Relaxed structures from a DFT study of C on As's site at the Ga core of the 30° Shockley partial in GaAs (F-43m)

They can include metastable forms and reference structures, such as a clean host or a free molecule. Learned potentials proposed many of the starting structures, and made any amorphous part.

The defect in the dipole's cell (As287CGa288, charge -1), relaxed in r2SCAN:
576
Lattice="21.4436 -19.6645 0.9696 20.3312 19.6645 -0.8532 0 0 16.0337" pbc="T T T"
As 12.482 9.441 -0.378
Ga 28.723 10.221 -0.287
As 17.196 6.136 -0.184
As 24.155 6.116 -0.152
Ga 19.518 6.942 -0.151
Ga 26.464 6.926 -0.207
As 19.488 9.395 -0.165
As 26.428 9.381 -0.21
Ga 14.822 10.23 -0.239
Ga 21.805 10.206 -0.158
As 14.846 12.686 -0.216
Ga 24.111 13.475 -0.152
As 21.919 2.848 -0.07
Ga 17.265 3.686 -0.117
Ga 24.228 3.662 -0.099
As 21.802 12.661 -0.125
Ga 17.173 13.495 -0.139
As 24.131 15.931 -0.078
As 17.208 15.951 -0.078
Ga 22.038 0.395 0.047
Ga 19.548 16.776 -0.034
As 12.97 -0.452 0.143
Ga 15.217 0.419 0.055
Ga 26.921 -2.866 0.212
As 31.64 -3.584 0.333
Ga 12.989 -2.914 0.289
Ga 10.729 -6.304 0.47
Ga 31.641 -6.052 0.483
As 10.757 -3.894 0.477
As 8.391 -7.008 0.596
Ga 6.094 -2.899 0.719
Ga 33.984 -2.842 0.83
As 6.136 -0.424 0.858
Ga 3.896 0.444 0.965
As 41.205 -0.425 1.091
Ga 38.909 0.404 1.145
As 4.216 2.887 1.203
As 34.154 -0.391 1.278
Ga 6.577 3.693 1.267
As 6.635 6.149 1.369
Ga 34.487 3.734 1.496
As 34.526 6.181 1.533
Ga 8.98 6.941 1.556
Ga 11.328 10.267 1.616
As 11.426 2.817 1.683
As 32.189 2.985 1.674
As 13.684 6.146 1.716
Ga 29.91 6.991 1.671
As 29.892 9.432 1.694
As 9.581 -0.618 1.765
Ga 27.697 3.649 1.838
Ga 13.741 3.688 1.796
As 27.63 6.113 1.785
Ga 16.016 6.953 1.804
As 15.996 9.408 1.78
As 22.962 9.386 1.842
Ga 18.322 10.218 1.835
Ga 25.273 10.195 1.804
As 25.261 12.65 1.835
As 25.392 2.845 1.909
As 18.437 2.858 1.912
Ga 20.753 3.668 1.923
As 20.682 6.122 1.863
Ga 22.997 6.931 1.853
As 18.333 12.674 1.868
Ga 20.652 13.488 1.89
As 23.234 -0.425 2.049
As 30.047 -0.421 1.957
Ga 25.541 0.39 2.008
As 20.69 15.945 1.965
Ga 23.009 16.774 1.952
As 16.282 -0.41 2.117
Ga 11.764 0.403 2.075
Ga 18.584 0.409 2.072
As 18.72 -16.795 2.203
Ga 21.031 -15.961 2.172
As 21.102 -13.504 2.25
As 21.063 -3.684 2.189
Ga 16.416 -2.864 2.22
Ga 23.385 -2.876 2.186
Ga 16.496 -12.673 2.31
Ga 23.423 -12.683 2.26
As 16.503 -10.221 2.334
As 23.45 -10.227 2.289
Ga 18.812 -9.405 2.29
Ga 25.776 -9.411 2.332
As 18.794 -6.951 2.274
As 25.774 -6.956 2.307
Ga 21.108 -6.138 2.258
As 14.121 -3.701 2.309
As 28.067 -3.683 2.287
Ga 30.39 -2.833 2.289
Ga 14.158 -6.157 2.353
Ga 28.105 -6.138 2.374
Ga 9.553 -3.008 2.408
Ga 32.173 0.641 2.375
As 30.449 -10.25 2.483
Ga 11.877 -9.443 2.467
As 11.862 -6.998 2.496
As 32.791 -6.928 2.534
Ga 7.231 -6.2 2.614
As 7.245 -3.754 2.67
Ga 7.489 0.418 2.747
Ga 35.134 -6.149 2.754
As 35.182 -3.694 2.828
Ga 37.533 -2.896 2.928
As 2.823 -0.425 2.972
Ga 0.535 0.418 3.029
As 37.785 -0.442 3.141
Ga 35.501 0.357 3.233
As 7.793 2.831 3.26
As 35.613 2.85 3.456
Ga 10.167 3.596 3.609
As 10.162 6.08 3.595
Ga 33.38 6.983 3.559
Ga 31.088 3.838 3.689
As 31.052 6.256 3.678
Ga 12.491 6.942 3.7
As 12.491 9.413 3.651
Ga 28.736 10.222 3.717
As 28.849 2.847 3.843
As 14.925 2.866 3.848
As 17.188 6.13 3.826
Ga 26.475 6.929 3.799
As 19.486 9.397 3.843
As 26.436 9.386 3.796
Ga 14.825 10.224 3.775
Ga 21.805 10.21 3.85
As 14.845 12.683 3.803
As 21.927 2.848 3.936
Ga 17.256 3.676 3.895
Ga 24.233 3.66 3.911
As 24.165 6.116 3.854
Ga 19.512 6.941 3.858
As 21.811 12.669 3.883
Ga 17.174 13.488 3.879
Ga 24.125 13.486 3.856
As 24.166 15.947 3.928
Ga 22.079 0.396 4.047
Ga 28.928 0.364 3.991
As 17.226 15.944 3.968
Ga 19.551 16.772 3.992
As 19.779 -0.418 4.067
As 26.639 -0.43 4.065
Ga 15.058 0.419 4.089
As 22.177 -16.784 4.17
Ga 17.572 -15.969 4.228
Ga 24.505 -15.951 4.183
As 17.591 -3.686 4.22
As 24.548 -3.694 4.225
Ga 19.9 -2.87 4.189
As 12.733 -0.43 4.199
As 17.637 -13.507 4.297
As 24.581 -13.496 4.268
Ga 19.947 -12.684 4.263
Ga 26.914 -12.68 4.332
As 19.966 -10.226 4.292
Ga 22.283 -9.409 4.29
As 15.331 -6.962 4.341
As 22.272 -6.955 4.272
Ga 17.636 -6.14 4.281
Ga 24.597 -6.146 4.298
Ga 12.941 -2.88 4.301
Ga 26.871 -2.873 4.263
As 13.051 -10.244 4.437
As 26.951 -10.22 4.352
Ga 15.351 -9.413 4.351
As 29.301 -6.93 4.412
As 31.655 -3.583 4.418
Ga 29.287 -9.4 4.461
Ga 10.671 -6.142 4.487
Ga 31.634 -6.062 4.503
As 10.636 -3.66 4.5
As 8.382 -6.993 4.603
Ga 6.157 -2.9 4.722
Ga 34.035 -2.852 4.843
As 6.408 -0.435 4.818
Ga 4.079 0.417 4.937
Ga 32.259 0.64 4.861
As 41.147 -0.426 5.126
Ga 38.858 0.412 5.198
As 4.243 2.875 5.202
As 34.384 -0.438 5.27
Ga 6.591 3.682 5.261
As 6.644 6.143 5.366
Ga 34.511 3.746 5.484
As 34.535 6.189 5.543
As 32.23 2.969 5.638
Ga 8.984 6.941 5.559
Ga 11.327 10.268 5.629
As 11.384 2.794 5.716
As 13.671 6.131 5.743
Ga 29.905 7.001 5.708
As 29.89 9.44 5.712
Ga 13.721 3.665 5.82
Ga 27.687 3.657 5.841
As 27.624 6.12 5.802
Ga 16.008 6.942 5.815
As 15.993 9.399 5.793
As 22.96 9.384 5.848
Ga 18.32 10.211 5.846
Ga 25.271 10.191 5.81
As 25.255 12.644 5.847
As 25.386 2.844 5.925
As 18.442 2.858 5.917
Ga 20.756 3.668 5.927
As 20.684 6.122 5.867
Ga 22.998 6.93 5.857
As 18.335 12.668 5.881
Ga 20.655 13.487 5.897
As 30.258 -0.363 5.966
Ga 18.601 0.408 6.043
As 20.697 15.944 5.981
Ga 23.016 16.78 5.955
As 16.306 -0.416 6.061
As 23.211 -0.427 6.084
Ga 25.508 0.389 6.066
As 18.711 -16.789 6.219
Ga 21.025 -15.957 6.187
As 21.063 -3.685 6.213
Ga 16.417 -2.87 6.21
Ga 23.385 -2.877 6.222
As 21.099 -13.5 6.261
Ga 16.504 -12.669 6.318
Ga 23.419 -12.674 6.272
As 16.505 -10.217 6.348
As 23.451 -10.219 6.298
Ga 18.814 -9.403 6.303
Ga 25.779 -9.402 6.345
As 18.793 -6.95 6.289
As 25.783 -6.945 6.319
Ga 14.162 -6.161 6.346
Ga 21.107 -6.138 6.272
As 14.123 -3.706 6.285
As 28.091 -3.663 6.307
Ga 11.625 0.392 6.273
Ga 11.878 -9.448 6.441
As 11.866 -7.004 6.436
Ga 28.118 -6.123 6.398
Ga 30.418 -2.793 6.378
As 30.449 -10.251 6.493
As 32.787 -6.927 6.55
Ga 7.225 -6.213 6.633
Ga 9.519 -3.005 6.625
As 7.22 -3.771 6.714
Ga 35.127 -6.147 6.774
As 35.17 -3.69 6.866
As 2.863 -0.417 6.916
Ga 7.346 0.44 6.948
Ga 37.514 -2.882 6.954
Ga 0.57 0.419 6.993
As 37.702 -0.422 7.197
As 9.514 -0.61 7.254
Ga 35.405 0.435 7.338
As 7.755 2.86 7.289
As 35.598 2.895 7.481
Ga 10.146 3.617 7.633
As 10.152 6.096 7.609
Ga 33.373 6.986 7.569
Ga 31.086 3.726 7.674
As 31.069 6.179 7.675
Ga 12.482 6.965 7.718
As 12.478 9.444 7.679
Ga 28.723 10.223 7.728
As 17.196 6.136 7.834
Ga 26.462 6.929 7.81
As 26.428 9.383 7.805
Ga 14.823 10.224 7.786
As 14.846 12.68 7.813
As 21.918 2.848 7.947
As 28.83 2.846 7.854
As 14.949 2.859 7.854
Ga 17.265 3.685 7.9
Ga 24.226 3.662 7.922
As 24.155 6.117 7.864
Ga 19.519 6.942 7.865
As 19.488 9.395 7.852
Ga 21.805 10.206 7.858
As 21.802 12.661 7.894
Ga 17.173 13.492 7.887
Ga 24.112 13.475 7.865
As 24.131 15.931 7.941
Ga 29.053 0.385 7.974
As 17.207 15.947 7.99
Ga 19.547 16.775 8.007
As 19.731 -0.416 8.084
As 26.73 -0.42 8.055
Ga 15.216 0.419 8.071
Ga 22.037 0.395 8.067
As 22.186 -16.785 8.173
Ga 17.574 -15.963 8.248
Ga 24.514 -15.953 8.183
As 17.567 -3.683 8.229
As 24.59 -3.679 8.247
Ga 19.876 -2.868 8.197
As 12.97 -0.452 8.159
As 17.638 -13.503 8.311
As 24.586 -13.497 8.269
Ga 19.948 -12.681 8.276
Ga 26.92 -12.686 8.334
As 19.972 -10.224 8.302
Ga 22.289 -9.404 8.302
As 22.28 -6.949 8.281
Ga 17.622 -6.138 8.29
Ga 24.605 -6.134 8.31
Ga 12.989 -2.914 8.304
Ga 26.938 -2.865 8.311
As 13.03 -10.225 8.447
As 26.953 -10.224 8.36
Ga 15.338 -9.413 8.361
As 15.314 -6.959 8.352
As 29.301 -6.924 8.435
Ga 29.285 -9.391 8.47
Ga 10.729 -6.304 8.486
Ga 31.642 -6.057 8.528
As 10.757 -3.894 8.492
As 31.632 -3.587 8.522
As 8.391 -7.007 8.611
Ga 6.094 -2.899 8.736
Ga 33.99 -2.831 8.869
As 6.136 -0.423 8.877
Ga 3.896 0.446 8.984
As 41.211 -0.425 9.118
Ga 38.917 0.404 9.18
As 4.217 2.889 9.221
As 34.151 -0.379 9.285
Ga 6.578 3.698 9.285
As 6.637 6.156 9.387
Ga 34.488 3.731 9.529
As 34.527 6.179 9.554
Ga 8.981 6.951 9.577
As 11.427 2.816 9.701
As 32.187 2.991 9.685
As 13.687 6.143 9.741
Ga 29.909 6.994 9.687
As 29.892 9.435 9.709
Ga 11.309 10.321 9.663
As 9.581 -0.618 9.781
Ga 13.743 3.686 9.816
As 27.625 6.126 9.805
Ga 16.018 6.954 9.823
As 15.998 9.408 9.802
Ga 25.273 10.197 9.82
As 25.39 2.847 9.929
As 18.436 2.858 9.929
Ga 20.751 3.669 9.939
Ga 27.69 3.666 9.865
As 20.682 6.122 9.879
Ga 22.996 6.933 9.869
As 22.962 9.387 9.858
Ga 18.323 10.216 9.853
As 18.333 12.67 9.891
As 25.262 12.65 9.851
Ga 20.651 13.486 9.909
As 30.096 -0.542 10.024
Ga 25.538 0.391 10.04
As 20.697 15.942 9.993
Ga 23.014 16.774 9.974
As 16.28 -0.412 10.132
As 23.23 -0.423 10.069
Ga 11.765 0.402 10.092
Ga 18.582 0.409 10.088
As 18.722 -16.794 10.228
Ga 21.033 -15.959 10.194
As 21.054 -3.685 10.209
Ga 16.414 -2.865 10.235
Ga 23.372 -2.875 10.213
As 21.105 -13.503 10.269
Ga 16.496 -12.674 10.33
Ga 23.425 -12.68 10.279
As 23.454 -10.224 10.308
Ga 18.811 -9.406 10.308
As 18.792 -6.952 10.291
As 25.778 -6.95 10.326
Ga 21.106 -6.138 10.275
As 14.119 -3.701 10.324
As 16.502 -10.221 10.352
Ga 25.78 -9.403 10.353
Ga 14.157 -6.157 10.369
Ga 28.103 -6.11 10.422
As 28.178 -3.665 10.357
Ga 9.555 -3.007 10.424
Ga 32.157 0.653 10.394
As 30.448 -10.237 10.504
Ga 11.877 -9.442 10.482
As 11.862 -6.997 10.511
As 32.753 -6.856 10.61
Ga 7.232 -6.201 10.631
As 7.248 -3.755 10.685
Ga 30.633 -2.976 10.718
Ga 35.109 -6.137 10.764
Ga 7.491 0.42 10.764
As 35.099 -3.69 10.893
Ga 37.472 -2.892 10.981
As 2.826 -0.424 10.992
Ga 0.539 0.42 11.053
As 37.765 -0.441 11.164
Ga 35.463 0.316 11.279
As 7.795 2.834 11.276
As 35.602 2.824 11.486
Ga 10.169 3.599 11.626
As 10.163 6.084 11.611
Ga 33.378 6.985 11.576
Ga 31.081 3.841 11.7
As 31.05 6.259 11.693
Ga 12.489 6.953 11.717
As 12.49 9.428 11.667
Ga 28.737 10.222 11.735
As 17.191 6.129 11.843
Ga 26.47 6.939 11.816
As 26.434 9.393 11.814
Ga 14.822 10.24 11.791
As 14.827 12.697 11.822
As 28.847 2.841 11.852
As 14.927 2.861 11.864
Ga 17.256 3.675 11.913
Ga 24.229 3.664 11.926
As 24.163 6.12 11.871
Ga 19.514 6.94 11.875
As 19.489 9.395 11.86
Ga 21.807 10.208 11.867
As 21.814 12.666 11.9
Ga 17.159 13.486 11.895
Ga 24.127 13.485 11.873
As 24.175 15.946 11.945
Ga 28.945 0.352 11.981
As 21.923 2.851 11.952
As 17.21 15.94 11.987
Ga 19.539 16.774 12.009
As 19.773 -0.417 12.083
As 26.648 -0.439 12.078
Ga 15.059 0.416 12.105
Ga 22.071 0.399 12.062
As 22.182 -16.781 12.19
Ga 24.511 -15.943 12.202
As 17.583 -3.687 12.236
As 24.547 -3.693 12.238
Ga 19.889 -2.869 12.204
As 12.733 -0.431 12.216
Ga 17.559 -15.98 12.251
As 17.633 -13.515 12.316
As 24.59 -13.486 12.286
Ga 19.943 -12.688 12.281
Ga 26.925 -12.658 12.35
As 19.964 -10.23 12.309
Ga 22.281 -9.411 12.307
As 22.268 -6.956 12.289
Ga 17.634 -6.14 12.297
Ga 24.591 -6.145 12.313
Ga 12.941 -2.881 12.317
Ga 26.88 -2.893 12.272
As 26.974 -10.192 12.369
Ga 15.349 -9.412 12.368
As 15.329 -6.962 12.358
As 29.361 -6.858 12.426
As 13.05 -10.242 12.454
Ga 29.313 -9.339 12.478
Ga 10.671 -6.141 12.504
Ga 31.628 -5.674 12.504
As 10.637 -3.66 12.517
C 31.634 -3.612 12.473
As 8.383 -6.993 12.62
Ga 6.163 -2.9 12.738
Ga 33.608 -2.982 12.783
As 6.412 -0.435 12.834
Ga 32.261 0.665 12.876
Ga 4.084 0.42 12.954
As 41.138 -0.425 13.143
Ga 38.843 0.405 13.217
As 4.247 2.878 13.219
As 34.307 -0.547 13.273
Ga 6.594 3.688 13.277
As 6.649 6.15 13.381
Ga 34.507 3.751 13.499
As 34.534 6.193 13.56
Ga 8.987 6.954 13.572
Ga 11.315 10.327 13.618
As 11.385 2.793 13.731
As 32.225 2.984 13.653
Ga 29.905 7 13.725
As 29.89 9.439 13.73
Ga 13.723 3.662 13.833
Ga 27.683 3.664 13.84
As 13.675 6.126 13.751
As 27.622 6.125 13.814
Ga 16.009 6.945 13.83
As 15.994 9.402 13.804
Ga 25.271 10.192 13.83
As 30.276 -0.418 13.923
As 25.383 2.847 13.936
As 18.442 2.858 13.934
Ga 20.756 3.669 13.945
As 20.684 6.122 13.886
Ga 22.998 6.931 13.875
As 22.961 9.384 13.867
Ga 18.321 10.211 13.861
As 25.256 12.644 13.865
As 18.335 12.667 13.892
Ga 20.654 13.485 13.91
Ga 30.573 -2.897 14.045
As 20.704 15.942 13.986
Ga 23.021 16.78 13.966
As 16.305 -0.417 14.079
As 23.204 -0.426 14.094
Ga 18.6 0.408 14.06
Ga 25.501 0.39 14.059
As 18.709 -16.794 14.237
Ga 21.023 -15.958 14.204
As 21.052 -3.686 14.224
Ga 16.415 -2.87 14.229
Ga 23.37 -2.877 14.222
As 21.099 -13.501 14.277
Ga 16.502 -12.668 14.334
Ga 23.419 -12.673 14.287
As 23.453 -10.218 14.314
Ga 18.812 -9.404 14.319
As 18.79 -6.951 14.306
As 25.784 -6.944 14.331
Ga 21.104 -6.139 14.287
As 14.121 -3.707 14.303
As 28.156 -3.652 14.278
Ga 11.626 0.391 14.29
As 16.504 -10.217 14.364
Ga 25.782 -9.398 14.358
Ga 14.162 -6.16 14.363
Ga 28.113 -6.105 14.384
As 30.454 -10.235 14.503
Ga 11.877 -9.446 14.458
As 11.865 -7.003 14.453
As 32.762 -6.855 14.506
Ga 7.226 -6.214 14.65
Ga 9.521 -3.006 14.642
As 7.222 -3.772 14.731
Ga 35.102 -6.118 14.795
As 35.07 -3.667 14.798
Ga 37.442 -2.883 14.935
As 2.863 -0.416 14.929
Ga 0.569 0.419 15.005
Ga 7.348 0.441 14.964
As 37.668 -0.425 15.205
As 9.515 -0.611 15.272
Ga 35.349 0.401 15.313
As 7.756 2.861 15.304
As 35.584 2.872 15.487
Ga 10.147 3.617 15.646
As 10.153 6.097 15.619
Ga 33.371 6.989 15.583
Ga 31.086 3.721 15.691
As 31.069 6.177 15.694
Ga 12.483 6.964 15.717
As 28.828 2.842 15.842
Ga 29.037 0.381 15.896
As 14.949 2.859 15.87
As 26.718 -0.42 16.046
As 19.732 -0.416 16.101
As 22.187 -16.785 16.187
Ga 24.515 -15.952 16.198
As 17.567 -3.683 16.248
As 24.58 -3.684 16.235
Ga 19.876 -2.868 16.214
Ga 17.56 -15.973 16.259
As 17.632 -13.51 16.325
As 24.586 -13.497 16.284
Ga 19.943 -12.686 16.291
As 19.969 -10.227 16.317
Ga 22.287 -9.407 16.315
As 22.278 -6.952 16.296
Ga 17.622 -6.138 16.308
Ga 24.603 -6.138 16.317
Ga 26.921 -12.687 16.35
As 26.954 -10.225 16.373
Ga 15.337 -9.412 16.377
As 15.314 -6.958 16.37
As 29.303 -6.925 16.427
As 13.028 -10.223 16.463
Ga 29.286 -9.392 16.482
